Relaxed surfaces of Mo9O26 (P2/c)

Miller indices refer to the conventional cell with roughly a = 14.9 Å, b = 4.1 Å, c = 17.3 Å, beta = 95.2°. A slab's termination, or an adsorbate's site, needn't be the most stable one. Unless it was free, the lattice is the bulk crystal's, which may come from another functional.

A (010) slab with H added as an adsorbate (HMo36O104, net moment 1 μB), relaxed in r2SCAN+U with the first 61 atoms held:
141
Lattice="14.6162 0 0 -1.5724 16.9005 0 0 0 22.7965" pbc="T T F"
O 6.452 1.121 5.914
O 7.304 7.415 5.88
O 12.992 0.668 6.022
O 3.062 2.818 5.965
O 10.773 5.61 5.954
O 0.855 7.783 6.016
O 8.668 10.646 6.002
O 3.604 14.697 5.999
O -1.17 12.718 6.1
Mo 7.305 7.213 7.534
Mo 6.473 1.307 7.571
Mo 2.93 2.678 7.617
Mo 10.767 5.75 7.601
Mo 12.899 0.749 7.67
O 6.055 5.798 7.735
Mo 0.976 7.704 7.663
Mo 8.759 10.755 7.662
Mo 3.513 14.626 7.658
O 2.467 0.917 7.837
O 7.751 2.679 7.77
O 2.897 7.061 7.847
Mo 13.435 12.638 7.753
O 10.987 1.379 7.884
O 4.9 2.082 7.931
O 1.311 3.413 7.939
O 8.888 6.435 7.865
O 11.378 7.576 7.866
O 9.224 12.53 7.921
O 13.5 2.567 7.994
O 12.543 5.046 8.042
O 0.404 5.871 7.997
O 1.716 9.541 8
O 10.306 9.941 8.041
O 12.737 10.819 8
O 3.008 12.879 7.962
O 1.936 15.464 7.998
O 10.59 15.793 7.995
O 8.407 0.403 8.073
O 10.066 3.916 8.096
O 3.763 4.489 8.121
O 5.431 8.083 8.102
O 7.658 9.029 8.102
O 6.827 11.253 8.105
O 5.43 14.135 8.084
O -0.47 14.472 8.132
O 4.589 16.362 8.095
O 0.062 0.025 8.17
O -0.778 8.4 8.216
O 4.139 10.551 8.198
O 0.604 11.925 8.168
O 11.66 13.373 8.206
O 8.127 14.854 8.211
Mo 14.153 4.274 8.441
Mo 4.318 6.146 8.449
Mo 9.514 2.258 8.451
Mo 12.177 9.127 8.499
Mo 0.108 16.148 8.513
Mo 5.743 9.889 8.631
Mo 2.211 11.182 8.552
Mo 10.07 14.163 8.552
Mo 6.521 15.502 8.616
O 6.597 1.367 10.006
O 3.032 2.715 10.025
O 10.72 5.737 10.029
O 7.26 7.075 10.005
O 12.775 0.71 10.074
O 14.205 4.258 10.135
O 1.101 7.743 10.109
O 13.381 12.575 10.135
O 9.491 2.186 10.152
O 4.346 6.253 10.151
O 12.015 9.124 10.194
O 8.712 10.684 10.177
O 3.541 14.731 10.168
O 0.272 16.215 10.207
O 5.791 9.879 10.332
O 2.255 11.142 10.251
O 10.005 14.2 10.252
O 6.46 15.51 10.317
Mo 6.517 1.388 11.705
Mo 2.998 2.798 11.718
Mo 10.78 5.68 11.717
Mo 7.303 7.071 11.704
Mo 12.929 0.756 11.773
Mo 0.988 7.73 11.8
Mo 13.373 12.535 11.824
Mo 8.765 10.717 11.879
Mo 3.523 14.676 11.868
O 4.913 2.051 12.079
O 1.298 3.56 12.102
O 12.479 4.939 12.13
O 8.904 6.409 12.136
O 12.963 16.855 12.126
O 8.456 0.497 12.228
O 13.489 2.409 12.169
O 6.219 5.696 12.241
O 5.388 7.941 12.233
O -0.743 8.476 12.21
O 7.614 8.879 12.237
O 2.888 13.028 12.235
O 11.102 1.371 12.307
O 7.614 2.736 12.258
O 0.302 6.053 12.301
O 2.741 7.032 12.331
O 11.406 7.355 12.325
O 12.602 10.889 12.29
O 9.348 12.369 12.26
O -0.216 14.267 12.343
O 4.632 16.481 12.258
O 2.387 1.181 12.389
O 10.052 3.963 12.364
O 3.765 4.468 12.392
O 1.688 9.415 12.447
O 10.179 9.767 12.406
O 4.124 10.585 12.403
O 0.475 11.81 12.354
O 11.785 13.483 12.38
H 0.683 13.911 12.418
O 8.142 14.77 12.401
O 2.079 15.609 12.429
O 10.568 15.946 12.411
Mo -0.388 4.306 12.524
O 5.272 14.2 12.519
Mo 12.157 9.063 12.638
O 6.995 11.146 12.572
Mo 9.54 2.244 12.671
Mo 4.321 6.183 12.692
Mo 2.193 11.154 12.699
Mo 10.103 14.207 12.702
Mo 6.568 15.567 12.741
Mo 0.171 16.317 12.685
Mo 5.712 9.785 12.754
O 14.196 4.196 14.182
O 9.459 2.163 14.331
O 12.193 9.071 14.298
O 0.019 16.273 14.328
O 4.408 6.267 14.351
O 5.679 9.596 14.409
O 2.258 11.285 14.353
O 10.02 14.12 14.358
O 6.574 15.732 14.4

A (010) slab with H added as an adsorbate (HMo36O104, net moment 1 μB), relaxed in r2SCAN+U with the first 61 atoms held:
141
Lattice="14.6162 0 0 -1.5724 16.9005 0 0 0 22.7965" pbc="T T F"
O 6.452 1.121 5.914
O 7.304 7.415 5.88
O 12.992 0.668 6.022
O 3.062 2.818 5.965
O 10.773 5.61 5.954
O 0.855 7.783 6.016
O 8.668 10.646 6.002
O 3.604 14.697 5.999
O -1.17 12.718 6.1
Mo 7.305 7.213 7.534
Mo 6.473 1.307 7.571
Mo 2.93 2.678 7.617
Mo 10.767 5.75 7.601
Mo 12.899 0.749 7.67
O 6.055 5.798 7.735
Mo 0.976 7.704 7.663
Mo 8.759 10.755 7.662
Mo 3.513 14.626 7.658
O 2.467 0.917 7.837
O 7.751 2.679 7.77
O 2.897 7.061 7.847
Mo 13.435 12.638 7.753
O 10.987 1.379 7.884
O 4.9 2.082 7.931
O 1.311 3.413 7.939
O 8.888 6.435 7.865
O 11.378 7.576 7.866
O 9.224 12.53 7.921
O 13.5 2.567 7.994
O 12.543 5.046 8.042
O 0.404 5.871 7.997
O 1.716 9.541 8
O 10.306 9.941 8.041
O 12.737 10.819 8
O 3.008 12.879 7.962
O 1.936 15.464 7.998
O 10.59 15.793 7.995
O 8.407 0.403 8.073
O 10.066 3.916 8.096
O 3.763 4.489 8.121
O 5.431 8.083 8.102
O 7.658 9.029 8.102
O 6.827 11.253 8.105
O 5.43 14.135 8.084
O -0.47 14.472 8.132
O 4.589 16.362 8.095
O 0.062 0.025 8.17
O -0.778 8.4 8.216
O 4.139 10.551 8.198
O 0.604 11.925 8.168
O 11.66 13.373 8.206
O 8.127 14.854 8.211
Mo 14.153 4.274 8.441
Mo 4.318 6.146 8.449
Mo 9.514 2.258 8.451
Mo 12.177 9.127 8.499
Mo 0.108 16.148 8.513
Mo 5.743 9.889 8.631
Mo 2.211 11.182 8.552
Mo 10.07 14.163 8.552
Mo 6.521 15.502 8.616
O 6.605 1.387 9.986
O 10.711 5.76 10.038
O 7.229 7.077 9.984
O 12.769 0.679 10.065
O 3.049 2.706 10.054
O 14.211 4.235 10.137
O 1.079 7.738 10.092
O 13.393 12.573 10.136
O 9.485 2.203 10.151
O 4.34 6.251 10.152
O 12.006 9.12 10.195
O 8.694 10.695 10.164
O 3.558 14.704 10.174
O 0.316 16.217 10.202
O 5.786 9.879 10.332
O 2.244 11.141 10.253
O 10.001 14.206 10.253
O 6.46 15.518 10.317
Mo 6.531 1.414 11.686
Mo 2.998 2.823 11.749
Mo 10.815 5.679 11.735
Mo 7.292 7.072 11.684
Mo 12.968 0.686 11.763
Mo 0.931 7.689 11.779
Mo 13.355 12.585 11.827
Mo 8.754 10.708 11.865
Mo 3.538 14.645 11.875
O 12.401 4.891 12.049
O -1.548 16.85 12.022
O 4.929 2.074 12.073
O 1.389 3.569 12.079
O 8.889 6.423 12.092
O 8.48 0.546 12.216
O 13.55 2.364 12.226
O 7.607 2.771 12.233
O 6.212 5.709 12.242
O 0.24 6.024 12.223
O 5.335 7.946 12.208
O 13.815 8.462 12.181
O 7.586 8.869 12.229
O 2.862 13.022 12.247
O 4.662 16.51 12.232
O 11.113 1.518 12.26
O 2.695 6.963 12.312
O 11.353 7.303 12.318
O 12.575 10.914 12.29
O 9.389 12.322 12.263
O -0.14 14.27 12.28
O 2.477 1.21 12.394
O 9.96 4.074 12.382
O 3.832 4.433 12.377
O 10.169 9.714 12.369
O 4.103 10.58 12.39
O 0.449 11.797 12.399
O 11.861 13.542 12.361
H 0.748 13.886 12.374
O 8.135 14.837 12.405
O 2.128 15.63 12.444
O 10.603 16.058 12.44
Mo 14.206 4.225 12.522
O 1.656 9.38 12.453
O 5.272 14.219 12.537
Mo 12.13 9.131 12.611
O 6.985 11.145 12.558
Mo 9.546 2.278 12.654
Mo 4.312 6.214 12.672
Mo 5.688 9.792 12.737
Mo 2.147 11.12 12.709
Mo 10.052 14.199 12.728
Mo 6.563 15.619 12.749
Mo 0.22 16.299 12.65
O 14.184 4.213 14.178
O 9.478 2.173 14.314
O 4.383 6.299 14.33
O 12.157 9.09 14.27
O 0.016 16.259 14.289
O 5.659 9.592 14.392
O 2.25 11.24 14.362
O 9.996 14.1 14.375
O 6.568 15.79 14.406

A (010) slab with H added as an adsorbate (HMo36O104, net moment 1 μB), relaxed in r2SCAN+U with the first 61 atoms held:
141
Lattice="14.6162 0 0 -1.5724 16.9005 0 0 0 22.7965" pbc="T T F"
O 6.452 1.121 5.914
O 7.304 7.415 5.88
O 12.992 0.668 6.022
O 3.062 2.818 5.965
O 10.773 5.61 5.954
O 0.855 7.783 6.016
O 8.668 10.646 6.002
O 3.604 14.697 5.999
O -1.17 12.718 6.1
Mo 7.305 7.213 7.534
Mo 6.473 1.307 7.571
Mo 2.93 2.678 7.617
Mo 10.767 5.75 7.601
Mo 12.899 0.749 7.67
O 6.055 5.798 7.735
Mo 0.976 7.704 7.663
Mo 8.759 10.755 7.662
Mo 3.513 14.626 7.658
O 2.467 0.917 7.837
O 7.751 2.679 7.77
O 2.897 7.061 7.847
Mo 13.435 12.638 7.753
O 10.987 1.379 7.884
O 4.9 2.082 7.931
O 1.311 3.413 7.939
O 8.888 6.435 7.865
O 11.378 7.576 7.866
O 9.224 12.53 7.921
O 13.5 2.567 7.994
O 12.543 5.046 8.042
O 0.404 5.871 7.997
O 1.716 9.541 8
O 10.306 9.941 8.041
O 12.737 10.819 8
O 3.008 12.879 7.962
O 1.936 15.464 7.998
O 10.59 15.793 7.995
O 8.407 0.403 8.073
O 10.066 3.916 8.096
O 3.763 4.489 8.121
O 5.431 8.083 8.102
O 7.658 9.029 8.102
O 6.827 11.253 8.105
O 5.43 14.135 8.084
O -0.47 14.472 8.132
O 4.589 16.362 8.095
O 0.062 0.025 8.17
O -0.778 8.4 8.216
O 4.139 10.551 8.198
O 0.604 11.925 8.168
O 11.66 13.373 8.206
O 8.127 14.854 8.211
Mo 14.153 4.274 8.441
Mo 4.318 6.146 8.449
Mo 9.514 2.258 8.451
Mo 12.177 9.127 8.499
Mo 0.108 16.148 8.513
Mo 5.743 9.889 8.631
Mo 2.211 11.182 8.552
Mo 10.07 14.163 8.552
Mo 6.521 15.502 8.616
O 6.618 1.388 9.988
O 3.059 2.694 10.045
O 10.711 5.751 10.045
O 7.232 7.06 9.976
O 12.788 0.688 10.068
O 14.212 4.244 10.138
O 1.094 7.749 10.089
O 13.408 12.615 10.125
O 9.489 2.201 10.152
O 4.343 6.245 10.151
O 11.959 9.101 10.19
O 8.69 10.697 10.161
O 3.558 14.724 10.167
O 0.314 16.229 10.201
O 5.787 9.877 10.332
O 2.249 11.144 10.253
O 10.011 14.205 10.255
O 6.465 15.514 10.318
Mo 6.536 1.412 11.689
Mo 2.996 2.819 11.741
Mo 10.805 5.65 11.74
Mo 7.289 7.049 11.677
Mo 12.985 0.691 11.764
Mo 0.86 7.761 11.779
Mo 13.348 12.519 11.826
Mo 8.734 10.727 11.863
Mo 3.541 14.668 11.868
O 12.413 4.883 12.049
O 13.804 8.467 12.023
O -1.544 16.849 12.035
O 4.932 2.063 12.064
O 1.396 3.585 12.053
O 8.887 6.393 12.091
O 12.524 10.945 12.145
O 8.496 0.531 12.212
O 13.562 2.371 12.23
O 7.617 2.758 12.249
O 6.212 5.688 12.221
O 5.354 7.917 12.216
O 7.583 8.859 12.208
O 9.407 12.334 12.246
O 2.855 13.055 12.238
O 4.675 16.507 12.238
O 11.129 1.499 12.268
O 0.279 6.077 12.25
O 2.718 6.965 12.301
O -0.129 14.292 12.273
O 2.472 1.217 12.389
O 9.973 4.044 12.392
O 3.85 4.406 12.38
O 11.34 7.257 12.359
O 1.633 9.324 12.438
O 10.122 9.714 12.409
O 4.122 10.526 12.409
O 0.377 11.824 12.371
O 11.934 13.559 12.369
H 0.742 13.882 12.382
O 8.153 14.824 12.406
O 2.141 15.664 12.445
O 10.616 16.046 12.423
Mo 14.211 4.235 12.518
O 5.281 14.215 12.526
Mo 12.03 9.092 12.592
O 6.992 11.148 12.561
Mo 9.556 2.247 12.662
Mo 4.291 6.205 12.665
Mo 2.21 11.156 12.718
Mo 10.073 14.204 12.713
Mo 6.574 15.603 12.742
Mo 0.224 16.286 12.652
Mo 5.709 9.758 12.751
O 14.202 4.223 14.174
O 12.213 9.127 14.236
O 9.488 2.139 14.322
O 4.379 6.29 14.325
O 0.033 16.275 14.293
O 5.695 9.566 14.406
O 2.272 11.284 14.364
O 10.026 14.092 14.36
O 6.577 15.776 14.4
